Relaxed point defects in SiC (P3m1)

Each is one defect in a periodic cell, named by the atoms that it adds and removes. Nearby atoms may have rearranged, and its site needn't be the most stable one. Unless it was free, the lattice is the bulk crystal's, which may come from another functional.

One interstitial B atom (BC126Si126, charge +2, atomic moments summing to 0.5 μB), loosely relaxed in r2SCAN:
253
Lattice="9.2364 0 0 4.6182 7.9989 0 0 0 35.2431" pbc="T T T"
C 6.161 0.002 1.877
C 4.623 2.669 1.879
C 7.7 2.667 1.879
C 10.78 2.686 1.851
C 3.082 5.335 1.877
C 6.159 5.336 1.879
C 9.239 5.334 1.877
C 7.715 7.993 1.851
C 13.844 7.994 1.852
Si 3.071 1.774 2.427
Si 9.256 1.774 2.429
Si 6.163 7.131 2.429
Si 6.163 1.779 2.486
Si 4.621 4.449 2.486
Si 7.705 4.45 2.485
Si 10.782 4.454 2.478
Si 9.246 7.112 2.478
Si 12.317 7.112 2.48
B 1.555 0.902 4.152
C 2.988 1.726 4.377
C 9.344 1.723 4.381
C 6.166 1.776 4.404
C 4.62 4.455 4.404
C 7.714 4.456 4.403
C 10.784 4.475 4.399
C 9.265 7.105 4.399
C 12.307 7.108 4.4
C 6.163 7.234 4.382
Si 6.165 0.002 5.05
Si 4.637 2.678 5.061
Si 7.688 2.68 5.061
Si 10.779 2.805 5.136
Si 3.084 5.341 5.051
Si 6.164 5.319 5.061
Si 9.244 5.339 5.051
Si 7.815 7.934 5.135
Si 13.754 7.941 5.131
C 6.162 0.002 6.928
C 4.613 2.664 6.927
C 7.711 2.662 6.926
C 3.082 5.336 6.928
C 6.161 5.347 6.926
C 9.241 5.336 6.929
C 9.235 0 6.955
C 10.78 2.679 6.958
C 7.709 7.997 6.957
Si 1.542 0.89 7.586
Si 4.634 0.89 7.594
Si 7.686 0.89 7.593
Si 3.088 3.568 7.595
Si 6.159 3.556 7.569
Si 9.231 3.567 7.595
Si 4.614 6.211 7.593
Si 7.705 6.21 7.594
Si 10.778 6.223 7.58
C 1.539 0.888 9.446
C 6.157 3.554 9.439
C 10.775 6.22 9.446
C 4.619 0.888 9.452
C 7.695 0.888 9.452
C 3.08 3.555 9.453
C 9.234 3.555 9.453
C 4.618 6.218 9.452
C 7.696 6.218 9.453
Si 3.077 1.774 10.094
Si 6.155 1.775 10.095
Si 9.232 1.774 10.094
Si 4.616 4.44 10.095
Si 7.693 4.44 10.095
Si 10.773 4.443 10.095
Si 6.155 7.106 10.094
Si 9.235 7.106 10.095
Si 12.31 7.105 10.094
C 3.073 1.771 11.959
C 6.152 1.773 11.959
C 9.231 1.771 11.959
C 4.614 4.437 11.959
C 7.689 4.437 11.96
C 10.77 4.438 11.96
C 6.152 7.104 11.959
C 9.231 7.104 11.96
C 12.309 7.104 11.959
Si 4.61 2.658 12.607
Si 7.689 2.658 12.608
Si 10.768 2.658 12.607
Si 6.15 5.325 12.608
Si 9.228 5.324 12.607
Si 12.308 5.324 12.606
Si 7.689 7.991 12.607
Si 10.768 7.991 12.606
Si 13.847 7.991 12.607
C 4.607 2.655 14.484
C 7.686 2.655 14.484
C 10.764 2.655 14.483
C 6.146 5.322 14.484
C 9.224 5.321 14.483
C 12.304 5.321 14.483
C 7.685 7.988 14.483
C 10.764 7.988 14.483
C 13.843 7.988 14.483
Si 3.07 1.769 15.122
Si 6.149 1.769 15.123
Si 9.227 1.768 15.122
Si 4.609 4.435 15.123
Si 7.688 4.435 15.123
Si 10.767 4.435 15.122
Si 6.149 7.102 15.122
Si 9.227 7.101 15.122
Si 12.306 7.101 15.122
C 3.072 1.77 16.997
C 6.15 1.77 16.997
C 9.229 1.77 16.997
C 4.611 4.437 16.997
C 7.69 4.437 16.997
C 10.769 4.437 16.997
C 6.15 7.103 16.997
C 9.229 7.103 16.997
C 12.308 7.103 16.996
Si 1.535 0.884 17.632
Si 4.613 0.884 17.632
Si 7.692 0.884 17.632
Si 9.232 3.55 17.632
Si 3.074 3.55 17.632
Si 6.153 3.55 17.632
Si 4.613 6.217 17.632
Si 7.692 6.217 17.632
Si 10.771 6.216 17.633
C 1.538 0.887 19.512
C 4.617 0.887 19.512
C 7.696 0.887 19.512
C 3.078 3.554 19.512
C 6.157 3.554 19.512
C 9.235 3.554 19.512
C 4.617 6.22 19.512
C 7.696 6.22 19.512
C 10.775 6.22 19.513
Si 0.002 0.001 20.141
Si 3.08 0.001 20.141
Si 6.159 0.001 20.141
Si 1.541 2.667 20.141
Si 4.62 2.667 20.141
Si 7.698 2.667 20.141
Si 3.08 5.333 20.141
Si 6.159 5.333 20.141
Si 9.238 5.333 20.141
C 0.005 0.004 22.025
C 3.083 0.004 22.024
C 6.162 0.004 22.025
C 1.544 2.67 22.024
C 4.623 2.67 22.025
C 7.702 2.67 22.025
C 3.083 5.336 22.025
C 6.162 5.336 22.024
C 9.241 5.336 22.025
Si 3.086 1.783 22.652
Si 6.165 1.783 22.652
Si 9.243 1.783 22.652
Si 4.625 4.45 22.652
Si 7.704 4.45 22.652
Si 10.783 4.449 22.652
Si 6.165 7.116 22.652
Si 9.243 7.116 22.652
Si 12.322 7.116 22.652
C 3.088 1.785 24.546
C 6.167 1.785 24.546
C 9.246 1.785 24.546
C 4.627 4.451 24.547
C 7.707 4.452 24.547
C 10.785 4.451 24.547
C 6.167 7.118 24.546
C 9.246 7.118 24.547
C 12.324 7.118 24.547
Si 0.007 0.005 25.161
Si 3.086 0.005 25.161
Si 6.164 0.005 25.161
Si 1.546 2.671 25.161
Si 4.625 2.671 25.161
Si 7.704 2.672 25.161
Si 3.086 5.338 25.161
Si 6.164 5.338 25.161
Si 9.243 5.338 25.161
C 0.005 0.004 27.055
C 3.083 0.004 27.055
C 6.162 0.004 27.056
C 1.544 2.67 27.055
C 4.623 2.67 27.055
C 7.702 2.67 27.055
C 3.083 5.336 27.056
C 6.162 5.336 27.055
C 9.241 5.336 27.055
Si 1.541 0.89 27.667
Si 4.62 0.89 27.667
Si 7.699 0.89 27.667
Si 3.081 3.556 27.667
Si 6.16 3.557 27.667
Si 9.239 3.556 27.667
Si 4.62 6.223 27.667
Si 7.699 6.223 27.667
Si 10.778 6.223 27.667
C 1.539 0.887 29.565
C 4.618 0.888 29.565
C 7.696 0.888 29.566
C 3.078 3.554 29.566
C 6.157 3.554 29.564
C 9.236 3.554 29.565
C 4.617 6.22 29.565
C 7.696 6.22 29.565
C 10.775 6.22 29.566
Si 3.076 1.774 30.178
Si 6.155 1.775 30.177
Si 9.233 1.774 30.178
Si 4.616 4.44 30.178
Si 7.694 4.44 30.178
Si 10.773 4.441 30.178
Si 6.155 7.107 30.178
Si 9.234 7.107 30.178
Si 12.312 7.107 30.178
C 3.074 1.772 32.085
C 6.152 1.773 32.085
C 9.23 1.772 32.085
C 4.613 4.438 32.085
C 7.691 4.438 32.085
C 10.77 4.438 32.087
C 6.152 7.104 32.085
C 9.231 7.104 32.086
C 12.309 7.104 32.086
Si 1.537 0.886 32.686
Si 4.617 0.886 32.688
Si 7.693 0.886 32.688
Si 3.077 3.552 32.688
Si 6.155 3.552 32.689
Si 9.232 3.552 32.687
Si 4.615 6.216 32.687
Si 7.694 6.217 32.687
Si 10.773 6.218 32.692
C 1.538 0.887 34.595
C 4.62 0.888 34.596
C 7.693 0.888 34.596
C 3.08 3.555 34.596
C 6.157 3.554 34.601
C 9.232 3.555 34.595
C 4.617 6.216 34.595
C 7.695 6.216 34.595
C 10.774 6.219 34.601
Si 6.159 0 35.205
Si 4.62 2.667 35.202
Si 7.697 2.666 35.202
Si 10.777 2.673 35.186
Si 3.08 5.333 35.205
Si 6.158 5.333 35.202
Si 9.237 5.333 35.204
Si 7.703 7.996 35.186
Si 13.85 7.996 35.186

One interstitial Na atom (C126NaSi126, charge +1), loosely relaxed in r2SCAN:
253
Lattice="9.2364 0 0 4.6182 7.9989 0 0 0 35.2431" pbc="T T T"
C 4.675 2.699 1.834
C 7.647 2.7 1.833
C 6.162 5.271 1.833
C -0.001 0 1.873
C 6.161 0.007 1.881
C 10.779 2.678 1.872
C 3.087 5.334 1.88
C 9.236 5.333 1.881
C 7.707 7.997 1.873
Si 3.209 1.855 2.428
Si 9.117 1.858 2.43
Si 6.166 6.966 2.43
Si 6.164 1.78 2.513
Si 4.622 4.449 2.513
Si 7.706 4.449 2.515
Si 10.782 4.457 2.515
Si 9.249 7.111 2.515
Si 12.316 7.112 2.515
Na 1.544 0.892 3.448
C 3.137 1.813 4.426
C 6.167 1.788 4.409
C 9.194 1.818 4.429
C 4.631 4.45 4.408
C 7.705 4.45 4.409
C 10.787 4.469 4.413
C 6.169 7.055 4.429
C 9.262 7.11 4.413
C 12.311 7.109 4.413
Si 6.166 0.007 5.051
Si 4.646 2.683 5.067
Si 7.682 2.683 5.069
Si 10.782 2.737 5.096
Si 3.089 5.337 5.051
Si 6.165 5.313 5.069
Si 9.243 5.337 5.051
Si 7.759 7.97 5.097
Si 13.806 7.972 5.098
C 6.165 0.008 6.933
C 4.631 2.674 6.945
C 7.697 2.675 6.946
C 3.088 5.337 6.933
C 6.165 5.33 6.946
C 9.243 5.338 6.933
C 0.003 0.002 6.954
C 3.091 0.002 6.954
C 1.547 2.678 6.953
Si 1.545 0.892 7.578
Si 4.63 0.895 7.584
Si 7.695 0.895 7.583
Si 3.091 3.562 7.583
Si 6.162 3.558 7.593
Si 9.234 3.563 7.582
Si 4.623 6.216 7.583
Si 7.702 6.216 7.583
Si 10.782 6.225 7.571
C 1.543 0.891 9.453
C 4.623 0.891 9.458
C 7.698 0.891 9.458
C 3.083 3.557 9.457
C 6.16 3.556 9.465
C 9.238 3.558 9.456
C 4.621 6.221 9.458
C 7.701 6.221 9.458
C 10.779 6.223 9.45
Si 3.08 1.777 10.09
Si 6.159 1.778 10.096
Si 9.237 1.778 10.089
Si 4.619 4.443 10.096
Si 7.698 4.443 10.095
Si 10.776 4.444 10.089
Si 6.159 7.109 10.09
Si 9.238 7.109 10.089
Si 12.315 7.109 10.089
C 3.076 1.774 11.967
C 6.154 1.773 11.971
C 9.233 1.774 11.966
C 4.615 4.44 11.971
C 7.694 4.44 11.97
C 10.773 4.441 11.966
C 6.155 7.107 11.966
C 9.234 7.106 11.967
C 12.312 7.106 11.966
Si 4.613 2.661 12.607
Si 7.692 2.661 12.606
Si 10.77 2.661 12.603
Si 6.153 5.327 12.606
Si 9.232 5.327 12.605
Si 12.31 5.327 12.605
Si 7.692 7.993 12.604
Si 10.771 7.993 12.606
Si 13.849 7.993 12.604
C 4.608 2.657 14.491
C 7.688 2.656 14.491
C 10.766 2.657 14.489
C 6.148 5.323 14.491
C 9.227 5.323 14.49
C 12.306 5.323 14.49
C 7.688 7.989 14.49
C 10.766 7.989 14.491
C 13.845 7.989 14.489
Si 3.071 1.77 15.119
Si 6.151 1.77 15.119
Si 9.23 1.77 15.119
Si 4.611 4.437 15.119
Si 7.69 4.436 15.119
Si 10.769 4.437 15.118
Si 6.151 7.103 15.119
Si 9.229 7.103 15.119
Si 12.308 7.102 15.119
C 3.074 1.772 17
C 6.153 1.772 17.001
C 9.231 1.771 17
C 4.614 4.438 17
C 7.692 4.438 17
C 10.771 4.438 17
C 6.153 7.105 17
C 9.231 7.104 17
C 12.31 7.104 17
Si 1.537 0.885 17.628
Si 4.615 0.885 17.628
Si 7.694 0.885 17.628
Si 3.076 3.551 17.628
Si 6.155 3.551 17.628
Si 9.234 3.551 17.628
Si 4.615 6.218 17.628
Si 7.694 6.218 17.628
Si 10.773 6.218 17.627
C 1.539 0.888 19.513
C 4.618 0.888 19.513
C 7.697 0.888 19.513
C 3.079 3.554 19.512
C 6.158 3.554 19.513
C 9.236 3.554 19.512
C 4.619 6.22 19.512
C 7.697 6.22 19.513
C 10.776 6.22 19.512
Si 0.002 0.001 20.136
Si 3.081 0.001 20.136
Si 6.16 0.001 20.136
Si 1.541 2.667 20.136
Si 4.62 2.667 20.136
Si 7.699 2.668 20.136
Si 3.081 5.334 20.136
Si 6.16 5.334 20.136
Si 9.239 5.334 20.136
C 0.003 0.003 22.022
C 3.082 0.002 22.023
C 6.161 0.003 22.022
C 1.542 2.669 22.022
C 4.621 2.669 22.022
C 7.7 2.669 22.023
C 3.082 5.335 22.022
C 6.161 5.335 22.023
C 9.239 5.335 22.023
Si 3.084 1.782 22.649
Si 6.162 1.782 22.649
Si 9.241 1.782 22.649
Si 4.623 4.448 22.649
Si 7.702 4.449 22.65
Si 10.781 4.448 22.649
Si 6.162 7.115 22.649
Si 9.241 7.115 22.649
Si 12.32 7.115 22.649
C 3.085 1.783 24.543
C 6.164 1.783 24.544
C 9.242 1.783 24.544
C 4.624 4.45 24.544
C 7.703 4.45 24.545
C 10.782 4.45 24.544
C 6.164 7.116 24.544
C 9.243 7.116 24.544
C 12.321 7.116 24.544
Si 0.003 0.004 25.161
Si 3.082 0.004 25.161
Si 6.161 0.004 25.162
Si 1.543 2.67 25.16
Si 4.621 2.67 25.161
Si 7.7 2.67 25.162
Si 3.082 5.336 25.162
Si 6.161 5.336 25.162
Si 9.24 5.336 25.162
C 0.002 0.001 27.053
C 3.079 0.001 27.053
C 6.159 0.001 27.054
C 1.54 2.667 27.052
C 4.619 2.667 27.053
C 7.698 2.667 27.054
C 3.08 5.333 27.054
C 6.159 5.334 27.054
C 9.237 5.334 27.055
Si 1.538 0.888 27.672
Si 4.616 0.887 27.671
Si 7.696 0.887 27.672
Si 3.077 3.553 27.671
Si 6.156 3.553 27.671
Si 9.235 3.553 27.672
Si 4.617 6.22 27.672
Si 7.695 6.221 27.672
Si 10.774 6.22 27.673
C 1.536 0.885 29.566
C 4.614 0.884 29.565
C 7.695 0.884 29.565
C 3.074 3.551 29.565
C 6.154 3.551 29.565
C 9.233 3.551 29.565
C 4.615 6.218 29.566
C 7.693 6.219 29.566
C 10.772 6.218 29.567
Si 3.073 1.771 30.187
Si 6.152 1.77 30.182
Si 9.231 1.772 30.188
Si 4.611 4.439 30.183
Si 7.693 4.439 30.183
Si 10.77 4.438 30.188
Si 6.152 7.105 30.188
Si 9.231 7.104 30.188
Si 12.309 7.104 30.188
C 3.071 1.77 32.089
C 6.149 1.767 32.081
C 9.228 1.771 32.09
C 4.608 4.438 32.082
C 7.691 4.438 32.083
C 10.767 4.438 32.09
C 6.149 7.102 32.091
C 9.229 7.102 32.09
C 12.306 7.103 32.09
Si 1.534 0.884 32.701
Si 4.613 0.882 32.698
Si 7.691 0.883 32.698
Si 6.152 3.55 32.676
Si 3.072 3.552 32.697
Si 9.231 3.552 32.698
Si 4.611 6.216 32.698
Si 7.693 6.217 32.699
Si 10.771 6.217 32.706
C 1.537 0.887 34.602
C 4.618 0.887 34.599
C 7.692 0.887 34.599
C 3.079 3.555 34.599
C 6.154 3.552 34.561
C 9.231 3.554 34.6
C 4.615 6.216 34.599
C 7.694 6.216 34.6
C 10.773 6.219 34.608
Si 6.158 0 35.222
Si 4.63 2.673 35.181
Si 7.684 2.673 35.181
Si 10.776 2.669 35.21
Si 3.079 5.332 35.222
Si 6.157 5.317 35.181
Si 9.237 5.332 35.222
Si 4.617 7.998 35.211
Si 7.699 7.998 35.211

One interstitial Na atom (C126NaSi126, charge -1), loosely relaxed in r2SCAN:
253
Lattice="9.2364 0 0 4.6182 7.9989 0 0 0 35.2431" pbc="T T T"
Si 1.54 2.668 0.022
Si 4.618 2.66 0.012
Si 7.696 2.669 0.024
Si 3.073 5.323 0.023
Si 6.164 5.322 0.023
Si 9.236 5.326 0.03
Si 4.618 7.993 0.019
Si 7.703 7.988 0.022
Si 10.769 7.99 0.024
C 0.001 0.002 1.901
C 3.082 0.001 1.904
C 6.158 0.001 1.904
C 1.541 2.67 1.904
C 4.62 2.668 1.897
C 7.698 2.67 1.905
C 3.079 5.333 1.904
C 6.161 5.334 1.905
C 9.238 5.335 1.91
Si 3.084 1.783 2.532
Si 6.16 1.784 2.532
Si 9.24 1.784 2.533
Si 4.622 4.449 2.532
Si 10.78 4.45 2.538
Si 7.701 4.45 2.538
Si 6.162 7.116 2.533
Si 9.241 7.115 2.538
Si 12.318 7.115 2.533
C 3.088 1.795 4.423
C 6.166 1.796 4.424
C 9.245 1.795 4.423
C 4.627 4.462 4.423
C 7.705 4.462 4.427
C 10.785 4.461 4.427
C 6.166 7.128 4.424
C 9.245 7.128 4.427
C 12.324 7.128 4.424
Si 3.085 0.014 5.051
Si 6.164 0.014 5.051
Si 9.242 0.014 5.051
Si 4.624 2.681 5.051
Si 7.703 2.681 5.051
Si 10.782 2.68 5.051
Si 6.163 5.347 5.051
Si 9.243 5.347 5.053
Si 12.321 5.347 5.051
C 0.006 0.008 6.935
C 3.085 0.008 6.935
C 6.164 0.009 6.935
C 1.546 2.674 6.935
C 4.624 2.675 6.935
C 7.703 2.674 6.935
C 3.085 5.341 6.935
C 6.163 5.341 6.935
C 9.243 5.341 6.936
Si 1.543 0.894 7.562
Si 4.622 0.894 7.562
Si 7.701 0.894 7.562
Si 3.083 3.56 7.562
Si 6.161 3.561 7.562
Si 9.24 3.56 7.562
Si 4.622 6.227 7.563
Si 7.701 6.227 7.562
Si 10.78 6.227 7.562
C 1.541 0.89 9.447
C 4.62 0.89 9.447
C 7.699 0.89 9.447
C 3.081 3.556 9.447
C 6.16 3.557 9.447
C 9.238 3.556 9.447
C 4.62 6.223 9.448
C 7.699 6.223 9.447
C 10.778 6.223 9.447
Si 3.079 1.776 10.072
Si 6.157 1.776 10.072
Si 9.236 1.776 10.072
Si 4.618 4.443 10.072
Si 7.697 4.443 10.072
Si 10.776 4.443 10.071
Si 6.157 7.109 10.072
Si 9.236 7.109 10.071
Si 12.315 7.109 10.072
C 3.075 1.77 11.958
C 6.154 1.77 11.958
C 9.233 1.77 11.958
C 4.615 4.436 11.958
C 7.693 4.436 11.957
C 10.772 4.436 11.957
C 6.154 7.103 11.958
C 9.233 7.102 11.957
C 12.311 7.103 11.958
Si 1.534 2.656 12.588
Si 4.612 2.656 12.587
Si 7.691 2.656 12.587
Si 3.073 5.322 12.587
Si 6.152 5.322 12.587
Si 9.231 5.322 12.587
Si 4.613 7.988 12.587
Si 7.691 7.988 12.587
Si 10.77 7.988 12.587
C 1.53 2.648 14.479
C 4.609 2.648 14.479
C 7.687 2.648 14.479
C 3.069 5.315 14.479
C 6.148 5.315 14.479
C 9.227 5.315 14.478
C 4.609 7.981 14.479
C 7.688 7.981 14.479
C 10.766 7.981 14.479
Si 3.072 1.763 15.104
Si 6.151 1.763 15.104
Si 9.229 1.763 15.103
Si 4.611 4.43 15.104
Si 7.69 4.429 15.103
Si 10.769 4.429 15.104
Si 6.151 7.096 15.103
Si 9.229 7.095 15.103
Si 12.308 7.096 15.103
C 3.074 1.769 16.988
C 6.153 1.769 16.988
C 9.231 1.769 16.988
C 4.614 4.435 16.988
C 7.692 4.435 16.988
C 10.771 4.435 16.988
C 6.153 7.101 16.988
C 9.232 7.102 16.988
C 12.311 7.102 16.988
Si 1.537 0.883 17.613
Si 4.616 0.883 17.614
Si 7.694 0.883 17.613
Si 3.076 3.549 17.614
Si 6.155 3.549 17.614
Si 9.234 3.549 17.613
Si 4.616 6.216 17.613
Si 7.695 6.216 17.613
Si 10.774 6.216 17.614
C 1.54 0.89 19.498
C 4.619 0.891 19.5
C 7.698 0.891 19.499
C 3.079 3.557 19.5
C 6.159 3.557 19.5
C 9.237 3.557 19.499
C 4.619 6.224 19.499
C 7.698 6.223 19.499
C 10.777 6.223 19.499
Si 0.003 0.005 20.123
Si 3.081 0.004 20.121
Si 6.161 0.005 20.122
Si 1.542 2.67 20.121
Si 4.621 2.671 20.123
Si 7.7 2.671 20.123
Si 3.082 5.338 20.122
Si 6.16 5.338 20.123
Si 9.239 5.337 20.121
C 3.083 0.012 22.009
C 6.162 0.013 22.01
C 9.241 0.012 22.012
C 4.622 2.678 22.011
C 7.701 2.677 22.01
C 10.78 2.677 22.009
C 6.161 5.345 22.01
C 9.241 5.344 22.009
C 12.32 5.345 22.01
Si 3.086 1.793 22.64
Si 6.163 1.793 22.64
Si 9.243 1.793 22.64
Si 4.624 4.459 22.639
Si 7.702 4.459 22.635
Si 10.784 4.458 22.635
Si 6.164 7.126 22.64
Si 9.243 7.128 22.635
Si 12.321 7.126 22.64
C 3.086 1.803 24.534
C 6.163 1.803 24.534
C 9.244 1.803 24.535
C 4.625 4.467 24.534
C 7.703 4.468 24.527
C 10.784 4.468 24.527
C 6.166 7.135 24.535
C 9.243 7.137 24.527
C 12.321 7.135 24.534
Si 9.242 5.354 25.132
Si 3.086 0.022 25.154
Si 6.161 0.022 25.155
Si 9.24 0.019 25.158
Si 4.622 2.686 25.163
Si 7.698 2.686 25.154
Si 10.783 2.687 25.154
Si 6.16 5.35 25.154
Si 12.32 5.351 25.155
C 3.081 0.008 27.046
C 6.155 0.009 27.046
C 9.236 0.007 27.047
C 7.696 2.678 27.044
C 10.775 2.679 27.046
C 6.16 5.339 27.044
C 9.236 5.342 27.007
C 12.313 5.34 27.046
C 4.618 2.676 27.054
Si 9.231 3.575 27.638
Si 7.705 6.218 27.636
Si 10.761 6.22 27.632
Si 1.534 0.894 27.666
Si 4.616 0.895 27.671
Si 7.696 0.897 27.662
Si 3.076 3.561 27.672
Si 6.157 3.562 27.672
Si 4.618 6.225 27.66
C 9.231 3.616 29.528
C 7.747 6.184 29.525
C 10.717 6.186 29.523
C 1.539 0.889 29.567
C 4.613 0.881 29.57
C 7.685 0.889 29.565
C 3.07 3.553 29.57
C 6.156 3.552 29.573
C 4.613 6.209 29.563
Si 9.231 1.916 30.112
Si 6.28 7.027 30.111
Si 12.181 7.026 30.117
Si 3.077 1.77 30.205
Si 6.143 1.769 30.205
Si 4.609 4.425 30.204
Si 7.69 4.434 30.201
Si 10.77 4.433 30.203
Si 9.229 7.102 30.201
Na 4.611 7.984 31.134
C 3.084 1.756 32.106
C 6.134 1.756 32.106
C 9.225 1.811 32.124
C 4.609 4.397 32.105
C 7.691 4.415 32.1
C 10.765 4.415 32.101
C 6.198 7.048 32.118
C 9.228 7.077 32.099
C 12.26 7.052 32.119
Si 4.612 0.862 32.739
Si 3.071 3.532 32.739
Si 6.153 3.532 32.739
Si 1.588 0.897 32.785
Si 7.636 0.899 32.786
Si 9.231 3.556 32.756
Si 4.613 6.134 32.783
Si 7.712 6.186 32.755
Si 10.75 6.186 32.756
C 1.541 0.882 34.647
C 4.616 0.877 34.626
C 7.69 0.883 34.647
C 3.075 3.547 34.626
C 6.156 3.547 34.626
C 9.233 3.552 34.638
C 4.616 6.207 34.645
C 7.7 6.208 34.638
C 10.768 6.209 34.638
